Be2Cu4SiGeSe8 (Imm2)

This crystal was modelled from BeCu2SiSe4 (I-42m; itself a constructed crystal) by rearranging the Be and Si atoms into a pattern of space group Amm2, then replacing 50% of the Si by Ge in an ordered pattern.

Structure relaxed by r2SCAN in the program VASP. Relaxed separately: PBEsol (Quantum ESPRESSO), the machine-learned potential PET-OMAD-S and optPBE-vdW (VASP).

Computing times, on virtual CPUs of a shared Intel Xeon server
Method | k-points | One run
r2SCAN (VASP) | 6×6×6 | not given
r2SCAN (GPAW) | 6×6×6 | 10 min on 8 CPUs
PBEsol (Quantum ESPRESSO) | 6×6×6 | not given
optPBE-vdW (VASP) | 6×6×6 | not given
HSE06 (VASP) | 6×6×6 | not given
PET-OMAD-S | n/a | under 1 s on 1 CPU
One run is the wall time to compute the 16-atom cell from scratch, at fixed geometry with those k-points, plus any analysis of its bands, orbitals and charges, which differs between methods. HSE06 (VASP) takes its exact exchange from every second k-point along each axis.

optPBE-vdW is a nonlocal van der Waals functional whose exchange was fitted to molecular dimers. The density of states is a broadened average over interpolated bands, and can be 20% or more from the value at the Fermi level itself.

{"space_group": "Imm2 (No. 44)", "abc_angstrom": [7.581, 7.614, 11.143], "angles": [90, 90, 90], "sites": [["Be", "2a", 0, 0, 0.9884], ["Be", "2b", 0.5, 0, 0.4917], ["Ge", "2a", 0, 0, 0.5095], ["Si", "2b", 0.5, 0, 0.0046], ["Cu", "8e", 0.2662, 0.2499, 0.2503], ["Se", "4c", 0.2652, 0, 0.6251], ["Se", "4c", 0.247, 0, 0.1178], ["Se", "4d", 0, 0.2576, 0.3698], ["Se", "4d", 0, 0.2511, 0.8897]]}

Formation energy (eV/atom): r2SCAN gives −0.423, PBEsol gives −0.332, PET-OMAD-S gives −0.347, optPBE-vdW gives −0.352
Volume per atom (Å³): r2SCAN gives 20.10, PBEsol gives 19.67, PET-OMAD-S gives 19.70, optPBE-vdW gives 21.06
Bulk modulus (GPa): PET-OMAD-S gives 68
Density of states within 0.4 eV of E_F (states/eV per atom): r2SCAN gives 0.25, PBEsol gives 0.26, optPBE-vdW gives 0.34

It has no band gap in r2SCAN, and the states at the Fermi level are mainly Cu d and Se p.

At 0 K, PET-OMAD-S finds no imaginary vibration at the zone centre.